Relaxed crystal structures

Cs8Au3 (Pm-3m), relaxed in r2SCAN:
{"group": "Pm-3m", "cell": {"a": 8.811}, "sites": [["Cs", "8g", 0.2578, 0.2578, 0.2578], ["Au", "3c", 0, 0.5, 0.5]]}

Cs9Au2 (R-3), relaxed in r2SCAN:
{"group": "R-3", "cell": {"a": 9.523, "c": 40.498}, "sites": [["Cs", "9d", 0.5, 0, 0.5], ["Au", "6c", 0, 0, 0.3331], ["Cs", "18f", 0.3617, -0.0019, 0.0487]]}

Ba8Pt3 (R-3), relaxed in r2SCAN:
{"group": "R-3", "cell": {"a": 11.344, "c": 13.42}, "sites": [["Pt", "9d", 0.5, 0, 0.5], ["Ba", "6c", 0, 0, 0.1701], ["Ba", "18f", -0.0562, 0.2353, 0.3878]]}

Cu6S5 (R-3), relaxed in r2SCAN:
{"group": "R-3", "cell": {"a": 7.697, "c": 10.828}, "sites": [["S", "9d", 0.5, 0, 0.5], ["S", "6c", 0, 0, 0.4057], ["Cu", "18f", -0.0538, 0.2586, 0.3604]]}

Cu6S5 (R-3), no spin, relaxed in r2SCAN:
{"group": "R-3", "cell": {"a": 7.699, "c": 10.827}, "sites": [["Cu", "18f", 0.0206, 0.4085, 0.306], ["S", "6c", 0, 0, 0.4057], ["S", "9d", 0.5, 0, 0.5]]}

Sc3Se8 (R-3), relaxed in r2SCAN:
{"group": "R-3", "cell": {"a": 9.118, "c": 11.523}, "sites": [["Sc", "9d", 0.5, 0, 0.5], ["Se", "6c", 0, 0, 0.1222], ["Se", "18f", 0.0235, 0.263, 0.3662]]}
